Relaxed surfaces of CdSc2Te4 (Fd-3m)

Miller indices refer to the conventional cell with roughly a = 12.1 Å. A slab's termination, or an adsorbate's site, needn't be the most stable one. Unless it was free, the lattice is the bulk crystal's, which may come from another functional.

A (100) slab (8 Cd, 16 Sc and 32 Te atoms), relaxed in r2SCAN+rVV10 with the first 26 atoms held:
56
Lattice="8.5546 0 0 0 17.1092 0 0 0 26.998" pbc="T T F"
Te 1.993 2.139 11.884
Te 6.561 2.139 11.884
Te 1.993 10.693 11.884
Te 6.561 10.693 11.884
Sc 0 0 11.987
Sc 0 4.277 11.987
Sc 0 8.555 11.987
Sc 0 12.832 11.987
Te 1.993 6.416 12.09
Te 6.561 6.416 12.09
Te 1.993 14.971 12.09
Te 6.561 14.971 12.09
Cd 4.277 2.139 13.499
Cd 4.277 10.693 13.499
Te 0 4.423 14.908
Te 0 8.409 14.908
Te 0 12.977 14.908
Te 0 16.964 14.908
Sc 2.139 6.416 15.011
Sc 6.416 6.416 15.011
Sc 2.139 14.971 15.011
Sc 6.416 14.971 15.011
Te 4.277 4.423 15.114
Te 4.277 8.409 15.114
Te 4.277 12.977 15.114
Te 4.277 16.964 15.114
Te 4.277 4.236 8.53
Te 4.277 8.596 8.53
Te 4.277 0.26 8.701
Te 4.277 12.572 8.701
Te 0 0.476 8.908
Te 0 12.355 8.908
Te 0 4.11 9.035
Te 0 8.722 9.035
Sc 2.293 2.326 9.131
Sc 6.261 2.326 9.131
Sc 2.293 10.506 9.131
Sc 6.261 10.506 9.131
Cd 0 14.971 9.211
Cd 4.277 14.971 10.181
Cd 4.277 6.416 10.352
Cd 0 2.298 16.776
Cd 0 10.534 16.776
Cd 0 14.971 17.548
Sc 4.277 0.37 17.864
Sc 4.277 4.407 17.883
Te 2.229 6.416 17.949
Te 6.325 6.416 17.949
Sc 4.277 8.425 17.883
Sc 4.277 12.461 17.864
Te 2.582 14.971 18.106
Te 5.972 14.971 18.106
Te 2.301 2.242 18.39
Te 6.254 2.242 18.39
Te 2.301 10.589 18.39
Te 6.254 10.589 18.39

A (111) slab (8 Cd, 16 Sc and 32 Te atoms), relaxed in r2SCAN+rVV10:
56
Lattice="8.5546 0 0 0 14.817 0 0 0 28.8696" pbc="T T F"
Sc 6.416 3.649 8.236
Te 2.139 8.889 8.987
Te 0.304 12.28 9.03
Te 3.973 12.28 9.03
Te 6.416 1.211 9.345
Te 2.139 1.268 9.34
Te 0.006 4.877 9.262
Te 4.272 4.877 9.262
Te 6.416 8.637 9.267
Cd 6.416 13.044 9.799
Cd 2.139 6.603 10.416
Sc 0.034 9.937 10.7
Sc 4.243 9.937 10.7
Sc 2.139 13.586 10.845
Sc 6.416 6.313 10.898
Sc 0.099 2.368 11.001
Sc 4.179 2.368 11.001
Te 6.416 3.734 12.408
Te 2.139 11.099 12.404
Te 6.416 10.966 12.531
Te 4.362 7.515 12.571
Te 8.47 7.515 12.571
Te 0.141 0.033 12.692
Te 4.136 0.033 12.692
Te 2.139 3.547 12.711
Cd 2.139 6.185 13.744
Cd 6.416 13.517 13.718
Sc 6.416 8.718 14.385
Sc 2.139 1.16 14.485
Cd 6.416 3.693 15.126
Cd 2.139 11.178 15.152
Te 6.416 6.331 16.159
Te 4.418 9.845 16.178
Te 8.413 9.845 16.178
Te 0.085 2.363 16.299
Te 4.192 2.363 16.299
Te 2.139 13.729 16.338
Te 2.139 6.144 16.462
Te 6.416 13.596 16.465
Sc 4.376 7.51 17.868
Sc 8.456 7.51 17.868
Sc 2.139 3.565 17.972
Sc 6.416 11.109 18.024
Sc 4.311 14.758 18.17
Sc 8.521 14.758 18.17
Cd 6.416 3.275 18.454
Cd 2.139 11.651 19.07
Te 6.416 8.61 19.529
Te 2.139 8.667 19.525
Te 2.139 1.241 19.602
Te 4.283 5.001 19.608
Te 8.549 5.001 19.608
Te 4.582 12.415 19.84
Te 8.25 12.415 19.84
Te 6.416 0.989 19.883
Sc 2.139 6.229 20.633

A (100) slab (4 Cd, 8 Sc and 16 Te atoms), relaxed in r2SCAN+rVV10 with the first 14 atoms held:
28
Lattice="8.5546 0 0 0 8.5546 0 0 0 25.5887" pbc="T T F"
Cd 2.139 4.277 10.475
Te 6.416 1.993 11.884
Te 6.416 6.561 11.884
Sc 0 0 11.987
Sc 4.277 0 11.987
Te 2.139 1.993 12.09
Te 2.139 6.561 12.09
Cd 6.416 4.277 13.499
Te 0.146 0 14.908
Te 4.132 0 14.908
Sc 2.139 2.139 15.011
Sc 2.139 6.416 15.011
Te 0.146 4.277 15.114
Te 4.132 4.277 15.114
Te 4.377 4.277 8.675
Te 8.455 4.277 8.675
Te 4.677 0 8.761
Te 8.155 0 8.761
Sc 6.416 2.368 9.151
Sc 6.416 6.187 9.151
Cd 2.139 0 9.603
Cd 6.416 0 16.871
Te 2.139 2.242 17.884
Sc 0.045 4.277 17.893
Sc 4.233 4.277 17.893
Te 2.139 6.312 17.884
Te 6.416 2.407 18.289
Te 6.416 6.148 18.289

A (311) slab (6 Cd, 12 Sc and 24 Te atoms), relaxed in r2SCAN+rVV10 with the first 17 atoms held:
42
Lattice="8.5546 0 0 -4.2773 14.1862 0 0 0 25.8431" pbc="T T F"
Te 0.146 1.334 11.098
Te 4.132 1.334 11.098
Te -2.139 8.558 11.16
Te 2.139 8.471 11.346
Cd 6.416 5.803 11.647
Sc 2.139 3.224 12.103
Sc 0 10.317 12.103
Sc 4.277 10.317 12.103
Cd 6.416 0.645 12.559
Te -2.139 12.164 12.859
Te 2.139 12.076 13.046
Te 0.146 5.115 13.108
Te 4.132 5.115 13.108
Sc 2.139 7.093 13.927
Te 0.146 9.071 14.745
Te 4.132 9.071 14.745
Te 2.139 2.11 14.807
Te 6.428 1.238 7.092
Te 4.777 8.06 7.092
Te 2.125 0.867 7.678
Cd 1.906 13.147 8.52
Sc -0.02 2.606 8.619
Sc 4.302 2.569 8.602
Sc -2.526 9.829 8.697
Te 6.407 4.472 9.14
Cd 3.267 7.101 9.134
Te 2.198 4.469 9.321
Te -0.203 11.482 9.296
Te 4.199 11.767 9.506
Sc -2.131 13.599 10.185
Te 6.328 2.167 14.876
Cd -1.862 13.501 15.412
Cd -2.148 7.664 15.569
Sc 4.166 4.073 15.682
Sc 2.192 11.101 15.679
Sc 0.004 3.841 15.964
Te 2.112 5.794 16.54
Te 4.405 12.477 16.774
Sc 6.946 0.452 17.018
Te 0.397 12.854 16.991
Te 6.339 5.423 17.052
Te -0.201 2.353 18.331

A (310) slab (12 Cd, 24 Sc and 48 Te atoms), relaxed in r2SCAN+rVV10 with the first 34 atoms held:
84
Lattice="12.098 0 0 0 19.1287 0 0 0 26.5074" pbc="T T F"
Sc 0 5.739 11.341
Te 9.176 5.869 11.276
Sc 6.049 15.303 11.341
Te 8.971 15.433 11.276
Te 2.922 5.608 11.406
Te 3.127 15.173 11.406
Te 11.995 8.543 12.167
Te 6.152 18.107 12.167
Cd 7.561 3.826 12.297
Sc 9.074 8.608 12.297
Cd 10.586 13.39 12.297
Sc 9.074 18.172 12.297
Te 6.152 8.673 12.427
Te 11.995 18.237 12.427
Te 2.922 2.043 13.189
Te 3.127 11.607 13.189
Te 9.176 1.783 13.319
Sc 0 1.913 13.254
Te 8.971 11.347 13.319
Sc 6.049 11.477 13.254
Te 0.103 4.717 14.08
Te 5.946 14.281 14.08
Cd 4.537 0 14.21
Sc 3.025 4.782 14.21
Cd 1.512 9.564 14.21
Sc 3.025 14.346 14.21
Te 5.946 4.847 14.34
Te 0.103 14.412 14.34
Te 8.971 7.782 15.101
Te 9.176 17.346 15.101
Te 3.127 7.521 15.232
Sc 6.049 7.651 15.167
Te 2.922 17.086 15.232
Sc 0 17.216 15.167
Te 8.712 4.193 7.022
Te 3.377 3.961 7.406
Sc 5.988 4.409 8.021
Te 11.735 16.176 8.082
Te 6.307 7.128 8.321
Te 6.287 16.321 8.516
Sc 9.134 6.599 8.588
Te 12.02 6.753 8.595
Sc 9.159 16.63 8.762
Cd 9.934 2.688 8.925
Te 2.944 9.9 9.061
Te 9.432 9.409 9.183
Te 3.095 0.129 9.317
Te 8.836 0.169 9.534
Sc 5.872 18.932 9.54
Sc 0.2 9.497 9.584
Sc 3.035 2.935 9.924
Te 0.003 12.345 10.131
Cd 1.279 17.167 10.073
Te 5.93 2.721 10.29
Cd 4.367 7.797 10.268
Te 5.721 12.621 10.348
Te 0.093 2.919 10.496
Sc 2.773 12.353 10.532
Cd 7.82 11.001 10.586
Cd 1.771 2.389 15.922
Sc 8.822 1.037 15.976
Te 6.142 10.471 16.011
Te 11.77 0.769 16.159
Cd 10.416 5.593 16.239
Te 11.979 10.669 16.218
Te 6.052 1.045 16.376
Cd 7.328 15.352 16.434
Sc 9.084 10.455 16.583
Sc 6.249 3.893 16.923
Te 2.787 13.221 16.973
Sc 11.921 13.587 16.968
Te 9.144 13.261 17.191
Te 3.383 3.981 17.324
Te 8.993 3.49 17.446
Cd 3.885 10.702 17.582
Sc 3.11 15.889 17.745
Te 5.971 6.637 17.913
Sc 3.085 6.791 17.92
Te 0.238 16.198 17.991
Te 0.258 6.262 18.187
Te 5.686 16.342 18.425
Sc 12.037 8.981 18.487
Te 9.426 9.429 19.101
Te 2.663 9.197 19.485
